Relaxed point defects in Sr2In2O5 (Ima2)

Each is one defect in a periodic cell, named by the atoms that it adds and removes. Nearby atoms may have rearranged, and its site needn't be the most stable one. Unless it was free, the lattice is the bulk crystal's, which may come from another functional.

Na in place of one Sr atom (In20NaO50Sr19, charge +1), loosely relaxed in r2SCAN:
90
Lattice="-7.9306 3.0332 8.7548 7.9306 3.0332 8.7548 -7.9306 9.0997 -2.9183" pbc="T T T"
O -2.222 3.536 -0.329
O -5.787 9.612 -0.243
In -7.929 9.167 -0.109
O -7.675 7.456 1.072
O -0.398 1.637 1.499
O -8.195 10.51 1.497
O -4.014 8.367 2.254
O -5.745 5.566 2.572
O -2.219 5.594 2.57
Sr -1.756 9.17 2.857
Sr -6.223 9.311 2.89
Sr -1.742 3.199 2.969
Sr -9.658 8.999 3.012
In -3.986 6.443 3.094
O -7.668 7.636 4.203
O -0.308 7.512 4.294
O 0.205 4.573 4.363
O -8.193 10.692 4.388
O -3.952 6.791 5.175
O -11.898 11.445 5.222
O 2.186 2.622 5.524
O -5.754 3.535 5.487
O -2.238 3.488 5.535
O -5.696 9.596 5.502
O -2.107 9.565 5.492
O -10.153 8.695 5.558
In -0.036 3.025 5.799
Sr -9.657 6.274 5.838
In -0.018 8.912 5.759
In -7.906 9.116 5.768
Sr -1.695 12.073 5.816
Sr -1.736 5.857 5.885
Sr -6.224 5.951 5.867
Sr 1.734 6.077 5.888
Sr -6.246 11.991 5.911
In -3.916 8.742 5.99
In -11.986 9.512 5.99
In -4.023 2.655 6.076
In 3.997 3.375 6.056
O 0.474 10.893 6.508
O -8.34 4.6 7.198
O -7.692 7.612 7.208
O 0.211 4.518 7.3
O -8.125 10.599 7.276
O -0.244 7.711 7.394
O 3.93 3.734 8.13
O -3.978 8.356 8.067
O -11.929 9.811 8.085
O -5.77 5.612 8.409
O -2.205 5.572 8.447
O -2.152 11.589 8.362
O 2.159 6.438 8.475
O -5.719 11.664 8.578
O -10.124 12.573 8.583
In -7.926 6.035 8.69
Sr -9.641 8.951 8.72
Sr -1.719 3.142 8.834
In -0.036 6.033 8.755
Sr 1.779 8.815 8.8
Sr -6.238 9.216 8.752
In -7.91 12.122 8.773
Na -5.906 3.398 8.907
In -3.992 6.419 8.918
Sr -1.783 9.175 8.879
In -11.953 11.734 8.913
In -3.898 12.494 8.939
In 3.978 5.67 8.953
O -7.664 7.538 10.149
O -0.305 7.494 10.236
O -8.163 10.604 10.176
O 0.23 4.606 10.324
O -7.671 13.503 10.5
O 3.965 5.328 11.037
O -3.934 6.758 11.012
O -3.954 12.855 11.031
O -5.734 9.471 11.373
O -2.19 9.607 11.394
In -7.955 9.048 11.593
In 0.012 9.11 11.577
Sr -6.237 5.961 11.691
Sr 1.71 6.204 11.746
Sr -6.136 11.837 11.656
Sr -1.708 5.905 11.761
In -3.937 8.678 11.868
O -0.24 7.628 13.085
O -7.459 13.938 13.675
O -3.939 8.331 13.946
O -5.763 11.528 14.254
O -2.134 5.55 14.416
In 0.041 6.148 14.598

Na in place of one Sr atom (In20NaO50Sr19, atomic moments summing to 0.9 μB), loosely relaxed in r2SCAN:
90
Lattice="-7.9306 3.0332 8.7548 7.9306 3.0332 8.7548 -7.9306 9.0997 -2.9183" pbc="T T T"
O -2.191 3.509 -0.316
In -7.909 9.101 -0.076
O -5.756 9.604 0.006
O -7.709 7.542 1.339
O -0.316 1.63 1.517
O -8.217 10.534 1.478
O -3.933 8.38 2.296
O -5.735 5.6 2.592
O -2.195 5.59 2.597
Sr -6.216 9.267 2.849
Sr 1.696 2.894 2.961
Sr -1.734 3.182 2.974
Sr -9.646 8.954 2.966
Sr -1.687 9.252 2.964
In -3.964 6.45 3.109
O 0.222 4.549 4.324
O -7.666 7.597 4.278
O -0.246 7.5 4.391
O -8.209 10.69 4.394
O -3.965 6.777 5.198
O -11.926 11.457 5.224
O -5.742 3.524 5.423
O -5.731 9.579 5.524
O 2.169 2.607 5.592
O -2.229 3.51 5.565
O -10.136 8.658 5.552
O -2.166 9.559 5.55
In -0.036 3.029 5.799
In -7.918 9.095 5.768
In 0.051 9.109 5.783
Sr -6.22 11.987 5.837
Sr -6.221 5.907 5.862
Sr -1.717 5.92 5.884
Sr -9.65 6.232 5.874
Sr 1.708 6.178 5.859
Sr -1.597 11.981 5.86
In 3.987 3.398 6.042
In -3.957 8.724 6.013
In -11.929 9.529 6.017
In -4.024 2.669 6.073
O -8.288 4.53 7.231
O -7.67 7.581 7.229
O 0.336 10.666 7.169
O 0.233 4.542 7.254
O -0.235 7.671 7.304
O -8.155 10.541 7.3
O 3.999 3.721 8.13
O -3.978 8.357 8.101
O -11.899 9.815 8.117
O -5.755 5.528 8.441
O -2.188 11.643 8.432
O -10.118 12.589 8.438
O -2.195 5.608 8.454
O 2.195 6.514 8.469
O -5.73 11.658 8.481
In -7.897 6.017 8.702
In -0.006 6.068 8.708
In -7.926 12.126 8.696
Sr -1.73 3.184 8.782
Sr -9.634 8.922 8.764
Sr 1.708 8.944 8.761
Sr -6.223 9.24 8.766
Sr -1.719 9.24 8.794
Na -6.086 3.214 8.903
In 3.985 5.664 8.937
In -4.001 6.411 8.931
In -3.947 12.518 8.943
In -11.89 11.741 8.953
O -7.665 7.578 10.137
O 0.26 4.562 10.176
O -0.269 7.507 10.221
O -8.169 10.678 10.213
O -7.682 13.631 10.164
O 3.963 5.348 11.025
O -3.971 6.761 11.023
O -3.965 12.867 11.036
O -5.744 9.539 11.377
O -2.204 9.572 11.373
In -7.941 9.089 11.619
In 0.002 9.098 11.611
Sr -1.706 5.906 11.716
Sr 1.71 6.213 11.665
Sr -6.209 11.96 11.672
In -3.963 8.693 11.861
O -7.7 13.583 12.991
O -0.261 7.646 13.125
O -3.966 8.364 13.948
O -2.185 5.581 14.266
O -5.719 11.604 14.278
In 0.04 6.077 14.556

Na in place of one Sr atom (In48NaO120Sr47, charge -1), relaxed in r2SCAN:
216
Lattice="-15.8612 0 0 0 -12.1329 11.673 -7.9306 3.0332 14.5913" pbc="T T T"
O -11.9 -2.32 2.296
O -5.74 -0.48 2.618
O -2.191 -0.479 2.639
O -10.129 0.475 2.619
In -15.83 0.006 2.845
O -13.678 0.498 2.781
Sr -6.238 -2.884 2.948
Sr -1.688 -2.869 2.928
In -7.935 0 2.871
In -11.9 -0.383 3.118
In -3.962 0.377 3.097
O -15.611 -1.478 4.362
O -8.198 -1.482 4.354
O -3.973 -5.352 5.203
O -11.878 -0.72 5.218
O -3.972 0.715 5.193
O -13.664 -3.511 5.541
O -10.129 -3.519 5.539
O -5.74 -2.556 5.534
O -2.201 -2.561 5.54
In -15.863 -3.031 5.788
In -7.935 -3.036 5.789
Sr -17.556 -0.151 5.847
Sr -14.163 0.159 5.831
Sr -14.167 -5.915 5.865
Sr -9.634 -5.921 5.871
Sr -6.231 -0.146 5.864
Sr -9.628 0.15 5.87
In -3.97 -3.414 6.031
In -11.896 -2.653 6.038
O -16.123 -4.511 7.274
O -7.669 -4.517 7.272
O -15.6 -1.552 7.274
O -8.194 -1.556 7.273
O -11.899 -8.386 8.117
O -3.973 -3.745 8.122
O -11.897 -2.322 8.13
O -2.198 -6.529 8.447
O -13.662 -5.579 8.448
O -10.131 0.477 8.446
O -5.735 -6.549 8.455
O -10.132 -5.593 8.455
O -18.068 -0.474 8.46
O -5.734 -0.478 8.451
O -13.667 0.481 8.451
In -15.857 -6.068 8.71
In -7.933 -6.07 8.709
In -15.867 0.003 8.703
In -7.933 0.003 8.708
Sr -6.235 -8.96 8.79
Sr -1.704 -8.946 8.786
Sr -14.167 -3.179 8.786
Sr -9.632 -3.184 8.791
Sr -17.564 -2.88 8.784
Sr -6.237 -2.88 8.788
In -11.899 -0.379 8.95
In -11.903 -6.453 8.952
In -3.968 -5.683 8.952
In -19.834 0.392 8.964
O -15.592 -7.541 10.196
O -8.191 -7.549 10.191
O -16.127 -4.58 10.188
O -7.67 -4.59 10.19
O -15.601 -1.475 10.191
O -8.2 -1.485 10.186
O -16.126 1.481 10.195
O -7.665 1.488 10.176
O -11.9 -6.799 11.038
O -3.967 -5.354 11.04
O -11.904 -0.71 11.04
O -3.94 -11.442 11.056
O -19.836 0.739 11.051
O -13.679 -9.619 11.357
O -10.127 -9.568 11.38
O -5.728 -8.636 11.373
O -2.198 -8.609 11.374
O -13.669 -3.508 11.373
O -10.135 -3.519 11.371
O -5.736 -2.562 11.36
O -18.065 -2.545 11.37
In -15.83 -9.142 11.624
In -7.93 -9.103 11.627
In -15.868 -3.029 11.625
In -7.935 -3.035 11.627
Sr -9.648 -11.984 11.705
Sr -17.551 -6.232 11.702
Sr -6.231 -6.224 11.705
Sr -14.163 -5.924 11.703
Sr -9.637 -5.929 11.705
Sr -17.578 -0.133 11.716
Sr -6.236 -0.145 11.707
Sr -14.17 0.153 11.71
Sr -9.621 0.162 11.721
Na -14.016 -11.925 11.832
In -3.948 -9.497 11.865
In -11.927 -8.754 11.857
In -3.968 -3.415 11.865
In -11.899 -2.647 11.868
O -7.672 -10.58 13.11
O -15.588 -7.607 13.094
O -8.191 -7.62 13.107
O -16.13 -4.505 13.111
O -7.666 -4.522 13.103
O -8.191 -1.566 13.115
O -15.612 -1.55 13.112
O -7.711 1.501 13.059
O -16.127 1.554 13.113
O -16.185 -10.537 13.153
O -11.899 -8.387 13.949
O -3.978 -9.811 13.96
O -19.828 -3.749 13.954
O -11.903 -2.313 13.957
O -19.848 2.362 13.989
O -18.058 -6.542 14.287
O -5.737 -6.543 14.292
O -13.665 -5.58 14.291
O -10.133 -5.587 14.284
O -21.586 -0.511 14.281
O -18.082 -0.455 14.306
O -13.675 0.475 14.295
O -10.122 0.47 14.297
In -15.862 -6.067 14.54
In -7.937 -6.065 14.542
In -15.876 0.003 14.547
In -7.897 0.012 14.544
Sr -9.637 -9.25 14.613
Sr -14.173 -9.249 14.622
Sr -17.564 -8.955 14.619
Sr -6.235 -8.953 14.619
Sr -14.168 -3.178 14.622
Sr -9.63 -3.171 14.62
Sr -17.571 -2.869 14.623
Sr -6.236 -2.889 14.624
Sr -14.158 2.888 14.622
Sr -9.503 2.884 14.607
In -11.9 -6.453 14.778
In -19.825 -5.687 14.781
In -11.894 -0.367 14.784
In -19.864 0.433 14.785
O -16.137 -10.653 16.036
O -7.673 -10.651 16.024
O -15.603 -7.538 16.032
O -8.204 -7.547 16.02
O -16.127 -4.584 16.025
O -7.674 -4.59 16.028
O -15.605 -1.48 16.028
O -8.187 -1.494 16.017
O -16.127 1.479 16.031
O -23.549 1.437 16.067
O -11.898 -6.78 16.871
O -19.829 -5.349 16.871
O -11.906 -0.71 16.876
O -13.677 -9.557 17.229
O -10.135 -9.579 17.198
O -18.07 -8.612 17.209
O -5.742 -8.62 17.204
O -13.668 -3.512 17.212
O -10.135 -3.509 17.206
O -21.599 -2.562 17.215
O -18.059 -2.558 17.21
In -15.875 -9.099 17.463
In -7.94 -9.098 17.458
Sr -17.563 -6.215 17.537
Sr -6.238 -6.212 17.535
Sr -14.166 -5.921 17.539
Sr -9.634 -5.912 17.539
In -15.863 -3.034 17.462
In -7.935 -3.03 17.461
Sr -22.1 -0.143 17.54
Sr -17.57 -0.148 17.538
In -3.972 -9.484 17.697
In -11.898 -8.717 17.707
In -19.829 -3.413 17.706
In -11.9 -2.645 17.703
O -7.673 -10.585 18.933
O -15.607 -7.616 18.947
O -8.204 -7.613 18.934
O -16.129 -4.514 18.947
O -7.674 -4.512 18.942
O -15.599 -1.557 18.948
O -8.198 -1.555 18.948
O -16.137 -10.574 18.952
O -19.83 -9.814 19.784
O -11.896 -8.383 19.795
O -19.827 -3.746 19.796
O -21.6 -6.532 20.096
O -18.065 -6.543 20.128
O -13.669 -5.593 20.127
O -10.136 -5.581 20.121
Sr -6.237 -8.944 20.444
In -15.868 -6.069 20.383
In -7.934 -6.066 20.381
Sr -14.168 -9.248 20.46
Sr -9.624 -9.248 20.478
Sr -17.575 -8.952 20.475
Sr -14.165 -3.187 20.46
Sr -9.63 -3.177 20.46
In -11.897 -6.449 20.629
In -19.837 -5.687 20.622
O -8.197 -7.551 21.847
O -15.61 -7.548 21.867
O -23.528 -4.579 21.857
O -16.129 -4.588 21.865
O -11.906 -6.788 22.716
O -21.588 -8.6 22.934
O -10.124 -9.58 23.024
O -13.665 -9.571 23.058
O -18.077 -8.628 23.069
In -15.872 -9.1 23.305
In -7.889 -9.093 23.32
Sr -22.099 -6.23 23.397
Sr -17.571 -6.221 23.387
In -19.875 -9.453 23.592
In -11.88 -8.728 23.557
O -8.276 -7.567 24.718
O -15.606 -7.619 24.783

Ag in place of one In atom (AgIn19O50Sr20, charge -2), loosely relaxed in r2SCAN:
90
Lattice="-7.9306 3.0332 8.7548 7.9306 3.0332 8.7548 -7.9306 9.0997 -2.9183" pbc="T T T"
O -2.235 3.576 -0.329
O -5.785 9.567 -0.253
In -8.024 9.078 -0.097
Sr -6.247 5.97 0.025
O -0.473 1.505 1.387
O -7.73 7.641 1.448
O -8.272 10.586 1.381
O -3.965 8.411 2.24
O -5.716 5.634 2.591
O -2.213 5.632 2.588
Sr -1.726 3.212 2.923
In -7.911 6.065 2.884
Sr -9.641 8.917 2.906
Sr -6.24 9.253 2.903
Sr -1.689 9.253 2.902
In -3.963 6.493 3.127
O 0.338 4.542 4.296
O -8.258 10.647 4.301
O -7.658 7.519 4.378
O -0.273 7.512 4.384
O -3.966 6.818 5.19
O -11.894 11.41 5.168
O -5.765 9.546 5.448
O -2.166 9.547 5.445
O -5.714 3.583 5.538
O -2.216 3.587 5.531
O -10.135 8.625 5.463
In -0.015 3.039 5.739
In 3.965 3.468 5.735
Sr -6.181 11.958 5.666
Sr -1.747 11.958 5.673
O 2.142 2.539 5.757
In -7.943 9.123 5.768
In 0.01 9.122 5.769
Sr -9.581 6.244 5.867
Sr 1.65 6.244 5.866
In -3.963 2.661 6.007
Sr -6.179 5.984 6.028
Sr -1.754 5.989 6.033
In -3.965 8.776 6.033
In -11.895 9.471 6.001
O -8.16 4.539 7.223
O 0.221 4.545 7.22
O -8.283 10.602 7.227
O 0.353 10.605 7.223
O -7.716 7.654 7.28
O -0.217 7.657 7.285
O 3.968 3.761 7.986
O -3.964 8.444 8.044
O -11.895 9.86 8.078
O 2.237 6.608 8.425
O -5.699 11.526 8.424
O -2.228 11.527 8.421
O -10.071 12.6 8.502
O -5.965 5.657 8.708
O -1.965 5.66 8.729
In -8.054 6.067 8.72
In 0.125 6.068 8.723
In -7.832 12.11 8.658
Sr -6.237 3.225 8.773
Sr -1.692 3.226 8.78
Ag -3.965 5.893 8.755
Sr -9.613 9.004 8.78
Sr -6.133 9.089 8.826
Sr -1.797 9.088 8.83
In 3.966 5.643 8.858
In -11.894 11.803 8.905
In -3.963 12.467 8.874
O 0.479 4.534 10.139
O -7.792 7.559 10.194
O -0.133 7.557 10.198
O -8.129 10.677 10.206
O 3.966 5.313 10.974
O -3.964 12.871 10.973
O -5.71 9.508 11.383
O -2.22 9.507 11.383
Sr -6.212 5.929 11.549
Sr -1.72 5.931 11.551
In -7.948 9.097 11.639
Sr 1.729 6.247 11.68
Sr -6.218 11.951 11.661
In -3.966 8.702 12.065
O -3.967 6.627 12.154
O 0.345 4.523 13.052
O -0.33 7.581 13.055
O -7.607 13.675 13.052
O -3.965 8.615 14.193
O -5.727 11.66 14.22
O -2.143 5.571 14.496
In 0.013 6.071 14.494

Ag in place of one In atom (AgIn19O50Sr20), relaxed in r2SCAN:
90
Lattice="-7.9306 3.0332 8.7548 7.9306 3.0332 8.7548 -7.9306 9.0997 -2.9183" pbc="T T T"
O -2.182 3.454 -0.226
Sr -6.229 5.948 0.015
Ag -7.931 9.099 -0.031
O -7.704 7.675 1.393
O -8.151 10.527 1.395
O -0.207 1.498 1.499
O -3.931 8.379 2.275
O -5.756 5.65 2.593
O -2.192 5.561 2.636
Sr -1.704 3.152 2.934
Sr -9.638 8.967 2.904
Sr -6.219 9.233 2.907
Sr -1.686 9.251 2.954
In -3.956 6.445 3.105
O 0.257 4.557 4.345
O -7.652 7.573 4.303
O -8.194 10.647 4.306
O -0.224 7.522 4.367
O -3.958 6.773 5.195
O -11.874 11.412 5.192
O 2.195 2.548 5.545
O -5.731 3.532 5.532
O -2.175 3.462 5.515
O -10.131 8.597 5.504
O -5.739 9.556 5.531
O -2.187 9.559 5.506
In 0.024 3.039 5.787
In -7.942 9.098 5.765
In -0.017 9.102 5.797
Sr -6.226 5.93 5.858
Sr -1.697 5.896 5.863
Sr -9.639 6.201 5.903
Sr 1.7 6.233 5.867
Sr -6.234 11.969 5.873
In -3.971 2.652 6.027
In 3.968 3.417 6.031
In -3.958 8.715 6.032
In -11.875 9.487 6.037
Sr -1.728 11.977 5.958
O -7.713 7.603 7.248
O -8.221 10.574 7.238
O -8.213 4.494 7.319
O 0.253 4.535 7.264
O -0.268 7.66 7.289
O 0.204 10.635 7.327
O 3.938 3.757 8.112
O -3.98 8.357 8.11
O -11.852 9.779 8.132
O -2.473 11.545 8.292
O -13.391 12.718 8.288
O -5.743 5.602 8.428
O -2.188 5.591 8.44
O 2.192 6.574 8.439
O -5.82 11.634 8.446
O -10.039 12.625 8.446
In -7.91 6.047 8.709
In 0.002 6.088 8.715
In -7.928 12.13 8.711
Sr -1.694 3.194 8.778
Sr -9.609 8.909 8.786
Sr -6.229 9.236 8.776
Sr -1.732 9.315 8.779
Sr -6.205 3.184 8.871
In -11.791 11.734 8.935
In -4.073 12.529 8.946
In 3.935 5.682 8.967
In -3.962 6.43 8.955
O 0.302 4.616 10.194
O -7.664 7.506 10.19
O -0.259 7.572 10.202
O -8.217 10.62 10.188
O -7.657 13.605 10.229
O -3.948 6.796 11.034
O -3.997 12.847 11.041
O 3.917 5.387 11.06
O -5.737 9.573 11.376
O -2.192 9.59 11.372
In -7.926 9.077 11.623
In -0.025 9.104 11.633
Sr -6.2 5.845 11.696
Sr -1.701 5.92 11.723
Sr 1.675 6.257 11.723
Sr -6.24 11.973 11.734
In -3.962 8.721 11.867
O -0.253 7.635 13.142
O -7.647 13.676 13.147
O -3.969 8.391 13.957
O -2.191 5.595 14.284
O -5.749 11.692 14.365
In 0.009 6.065 14.58

Ag in place of one In atom (AgIn19O50Sr20, charge +2), loosely relaxed in r2SCAN:
90
Lattice="-7.9306 3.0332 8.7548 7.9306 3.0332 8.7548 -7.9306 9.0997 -2.9183" pbc="T T T"
O -2.159 3.445 -0.227
O -5.876 9.482 -0.182
Ag -7.932 9.094 -0.058
O -7.7 7.669 1.353
O -8.151 10.527 1.364
O -0.205 1.463 1.475
O -3.972 8.38 2.289
O -5.777 5.626 2.584
O -2.203 5.598 2.599
Sr -1.708 3.205 2.912
Sr -9.631 8.94 2.923
Sr -1.711 9.238 2.947
Sr -6.233 9.253 2.913
In -3.982 6.433 3.102
O 0.24 4.548 4.328
O -7.676 7.571 4.275
O -8.208 10.635 4.278
O -0.258 7.521 4.355
O -3.973 6.765 5.19
O -11.898 11.425 5.2
O 2.178 2.568 5.517
O -5.747 3.489 5.542
O -2.177 3.46 5.488
O -5.748 9.569 5.512
O -10.117 8.613 5.557
O -2.194 9.568 5.591
In 0.007 3.048 5.789
Sr -6.23 5.903 5.842
In -7.927 9.1 5.758
In -0.027 9.079 5.777
Sr -1.699 11.98 5.849
Sr -1.715 5.892 5.856
Sr -9.641 6.204 5.894
Sr 1.704 6.22 5.864
Sr -6.226 11.98 5.872
In -3.962 2.652 6.03
In 3.956 3.415 6.028
In -3.985 8.7 6.019
In -11.89 9.485 6.009
O -7.679 7.61 7.239
O -8.165 10.607 7.227
O -8.173 4.478 7.325
O 0.243 4.533 7.258
O -0.232 7.671 7.298
O 0.197 10.652 7.3
O 3.964 3.736 8.12
O -3.977 8.386 8.114
O -11.909 9.797 8.109
O -2.194 5.603 8.423
O -10.189 12.6 8.448
O -5.738 5.574 8.495
O 2.182 6.516 8.472
O -5.682 11.656 8.452
O -2.06 11.749 8.575
In -7.896 6.066 8.686
In -0.016 6.068 8.713
In -7.937 12.123 8.703
Sr -6.241 3.164 8.762
Sr -1.709 3.192 8.778
Sr -9.631 8.919 8.756
Sr 1.7 8.911 8.756
Sr -1.714 9.243 8.773
Sr -6.228 9.251 8.78
In 3.957 5.669 8.948
In -3.96 6.453 8.95
In -11.918 11.689 8.972
In -3.953 12.559 8.993
O 0.228 4.592 10.207
O -7.681 7.487 10.198
O -0.28 7.569 10.182
O -8.19 10.617 10.154
O -7.689 13.579 10.212
O 3.964 5.353 11.046
O -3.966 6.763 11.042
O -3.973 12.832 11.066
O -2.194 9.57 11.334
O -5.746 9.549 11.383
In -7.938 9.085 11.61
In -0.031 9.078 11.634
Sr -6.229 5.917 11.703
Sr -1.717 5.904 11.723
Sr 1.688 6.224 11.702
Sr -6.235 11.959 11.716
In -3.96 8.705 11.861
O -0.261 7.618 13.136
O -7.687 13.677 13.15
O -3.963 8.387 13.954
O -2.193 5.589 14.318
O -5.768 11.692 14.352
In -0.005 6.049 14.552

Ag in place of one In atom (AgIn19O50Sr20, charge -4), relaxed in r2SCAN:
90
Lattice="-7.9306 3.0332 8.7548 7.9306 3.0332 8.7548 -7.9306 9.0997 -2.9183" pbc="T T T"
Ag -8.274 9.053 -0.011
Sr -6.224 5.991 0.081
O -0.338 1.672 1.404
O -7.601 7.524 1.513
O -3.954 8.379 2.293
O -2.18 5.556 2.629
O -5.717 5.541 2.671
Sr -6.276 9.237 2.829
Sr -9.588 8.971 2.931
Sr 1.605 2.756 2.958
Sr -1.702 3.141 2.999
Sr -1.692 9.243 2.959
In -3.951 6.434 3.135
O -0.265 7.544 4.333
O -0.292 1.589 4.439
O 0.267 4.636 4.39
O -7.654 7.527 4.395
O -8.196 10.672 4.397
O -3.959 6.783 5.23
O -11.933 11.42 5.249
O -2.176 9.553 5.433
O -5.746 3.531 5.48
O -10.11 8.632 5.488
O -5.731 9.582 5.532
O 2.193 2.551 5.557
O -2.22 3.552 5.62
In 0 3.071 5.832
Sr -9.635 6.228 5.834
In -7.914 9.105 5.789
In 0.019 9.064 5.775
Sr -6.214 5.922 5.876
Sr -1.711 5.935 5.875
Sr 1.707 6.195 5.888
Sr -6.204 11.98 5.863
Sr -1.694 11.969 5.915
In 3.981 3.402 6.01
In -11.899 9.449 6.029
In -4.001 2.662 6.071
In -3.94 8.752 6.052
O -8.268 4.537 7.228
O -0.317 7.542 7.236
O 0.314 4.51 7.307
O -7.621 7.639 7.272
O 0.32 10.424 7.275
O -8.241 10.556 7.287
O 3.973 3.762 8.104
O -3.953 8.33 8.135
O -11.865 9.775 8.134
O -2.62 11.353 8.091
O -13.409 12.736 8.333
O -5.758 5.553 8.396
O -10.15 6.614 8.359
O 2.187 6.591 8.449
O -10.048 12.627 8.433
O -2.186 5.549 8.494
O -5.817 11.631 8.461
In -7.954 6.087 8.675
In 0.007 6.063 8.721
In -7.928 12.129 8.71
Sr -1.712 3.159 8.791
Sr -9.61 8.955 8.804
Sr -6.195 9.228 8.784
Sr -1.651 9.271 8.782
In 3.972 5.717 8.928
In -11.805 11.737 8.946
In -4.031 12.499 8.925
Sr -6.289 3.163 9.009
In -3.988 6.386 8.97
O 0.334 4.57 10.18
O -0.276 7.495 10.224
O -7.638 7.592 10.159
O -8.248 10.668 10.209
O -7.63 13.613 10.195
O 3.964 5.363 11.033
O -3.943 12.849 11.03
O -4.002 6.757 11.063
O -5.741 9.609 11.326
O -2.2 9.586 11.379
In -7.918 9.095 11.621
Sr -1.723 5.925 11.706
Sr 1.698 6.2 11.704
In 0.002 9.073 11.655
Sr -6.22 11.991 11.7
In -3.986 8.714 11.848
O -0.31 7.598 13.106
O -7.627 13.682 13.103
O -3.964 8.395 13.955
O -2.183 5.561 14.242
O -5.709 11.588 14.216
In 0.013 6.066 14.559

Ag in place of one In atom (AgIn19O50Sr20, charge -1, atomic moments summing to 0.9 μB), loosely relaxed in r2SCAN:
90
Lattice="-7.9306 3.0332 8.7548 7.9306 3.0332 8.7548 -7.9306 9.0997 -2.9183" pbc="T T T"
O -2.228 3.565 -0.319
O -5.774 9.574 -0.27
In -8.013 9.077 -0.096
Sr -6.228 5.967 0.032
O -0.417 1.504 1.379
O -7.733 7.629 1.435
O -8.254 10.584 1.382
O -3.965 8.407 2.259
O -5.726 5.63 2.609
O -2.203 5.63 2.605
Sr -1.728 3.205 2.923
Sr -9.643 8.914 2.915
Sr -6.245 9.25 2.91
Sr -1.684 9.249 2.91
In -3.964 6.481 3.124
O 0.313 4.563 4.324
O -8.232 10.642 4.313
O -7.671 7.532 4.364
O -0.26 7.525 4.37
O -3.966 6.771 5.206
O -11.894 11.453 5.186
O -5.717 3.556 5.53
O -2.214 3.559 5.523
O -10.142 8.633 5.472
O -5.753 9.529 5.506
O -2.177 9.529 5.504
In -0.019 3.031 5.749
In 3.965 3.468 5.736
Sr -6.174 11.955 5.677
Sr -1.753 11.955 5.682
O 2.14 2.543 5.752
In -7.953 9.116 5.776
In 0.023 9.116 5.776
Sr -6.238 5.952 5.934
Sr -1.694 5.954 5.937
Sr -9.602 6.248 5.879
Sr 1.672 6.247 5.879
In -3.964 2.649 6.008
In -3.965 8.719 6.005
In -11.895 9.498 6.005
O -8.118 4.537 7.236
O 0.181 4.543 7.233
O -8.278 10.592 7.238
O 0.35 10.594 7.234
O -7.704 7.645 7.277
O -0.227 7.648 7.281
O 3.968 3.763 7.979
O -3.965 8.304 8.07
O -11.895 9.859 8.087
O 2.23 6.598 8.435
O -5.696 11.534 8.41
O -2.233 11.534 8.406
O -10.084 12.607 8.484
O -5.902 5.69 8.673
O -2.028 5.693 8.686
In -8.041 6.075 8.716
In 0.112 6.076 8.717
Ag -3.966 6.206 8.669
In -7.846 12.111 8.66
Sr -6.262 3.214 8.777
Sr -1.667 3.215 8.781
Sr -9.632 9 8.787
Sr -6.185 9.124 8.818
Sr -1.746 9.123 8.82
In 3.967 5.638 8.863
In -11.895 11.8 8.92
In -3.964 12.48 8.884
O 0.421 4.534 10.131
O -7.605 13.62 10.134
O -7.764 7.552 10.196
O -0.162 7.55 10.2
O -8.128 10.665 10.193
O 3.966 5.318 10.977
O -3.964 12.858 10.982
O -5.707 9.509 11.363
O -2.223 9.507 11.362
Sr -6.228 5.927 11.603
Sr -1.704 5.927 11.606
In -7.934 9.097 11.633
In 0.005 9.097 11.634
Sr 1.73 6.238 11.68
Sr -6.216 11.949 11.668
In -3.965 8.7 12.049
O -3.967 6.622 12.119
O -0.307 7.603 13.083
O -7.632 13.671 13.064
O -3.965 8.606 14.174
O -5.72 11.667 14.228
O -2.14 5.575 14.495
In 0.018 6.064 14.504

Ag in place of one In atom (AgIn19O50Sr20, charge +1, atomic moments summing to 0.9 μB), relaxed in r2SCAN:
90
Lattice="-7.9306 3.0332 8.7548 7.9306 3.0332 8.7548 -7.9306 9.0997 -2.9183" pbc="T T T"
O -5.68 9.557 -0.305
O -2.169 3.448 -0.229
Ag -7.93 9.095 -0.054
O -7.699 7.665 1.366
O -8.151 10.523 1.373
O -0.205 1.487 1.483
O -3.942 8.378 2.287
O -5.76 5.637 2.586
O -2.191 5.576 2.619
Sr -1.705 3.171 2.919
Sr -9.633 8.947 2.906
Sr -6.222 9.239 2.903
Sr -1.694 9.247 2.95
In -3.963 6.437 3.102
O 0.254 4.549 4.331
O -7.661 7.572 4.284
O -8.193 10.638 4.29
O -0.235 7.521 4.358
O -3.961 6.762 5.194
O -11.885 11.424 5.204
O 2.19 2.555 5.526
O -5.736 3.509 5.536
O -2.173 3.456 5.503
O -10.122 8.604 5.521
O -5.74 9.557 5.522
O -2.19 9.569 5.548
In 0.018 3.039 5.784
Sr -6.227 5.914 5.85
In -7.932 9.096 5.758
In -0.022 9.089 5.786
Sr -1.699 5.889 5.856
Sr -9.637 6.201 5.893
Sr 1.706 6.227 5.861
Sr -6.229 11.969 5.864
Sr -1.706 11.984 5.901
In -3.966 2.653 6.034
In 3.965 3.409 6.03
In -3.967 8.702 6.019
In -11.878 9.485 6.021
O -7.696 7.603 7.24
O -8.187 10.587 7.232
O -8.189 4.483 7.321
O 0.252 4.533 7.257
O -0.254 7.662 7.29
O 0.202 10.643 7.309
O 3.955 3.743 8.117
O -3.972 8.379 8.11
O -11.87 9.787 8.118
O -2.187 5.596 8.433
O 2.19 6.546 8.446
O -5.745 11.643 8.444
O -10.11 12.612 8.443
O -5.733 5.585 8.463
O -2.25 11.668 8.456
In -7.9 6.055 8.696
In 0 6.076 8.71
In -7.928 12.125 8.703
Sr -6.226 3.169 8.817
Sr -1.693 3.192 8.772
Sr -9.616 8.912 8.771
Sr 1.707 8.951 8.758
Sr -6.227 9.243 8.774
Sr -1.711 9.27 8.778
In -3.954 6.447 8.947
In 3.947 5.676 8.955
In -11.845 11.709 8.958
In -4.015 12.545 8.976
O 0.27 4.598 10.195
O -7.669 7.499 10.189
O -0.262 7.567 10.189
O -8.2 10.621 10.169
O -7.67 13.592 10.215
O 3.937 5.368 11.05
O -3.957 6.771 11.036
O -3.988 12.84 11.06
O -5.738 9.56 11.373
O -2.19 9.57 11.35
In -7.93 9.08 11.614
In -0.021 9.091 11.63
Sr -6.219 5.886 11.696
Sr -1.702 5.913 11.718
Sr 1.684 6.242 11.71
Sr -6.237 11.963 11.726
In -3.96 8.708 11.861
O -0.251 7.626 13.137
O -7.666 13.676 13.148
O -3.964 8.381 13.953
O -2.188 5.592 14.296
O -5.757 11.694 14.362
In 0.006 6.056 14.564
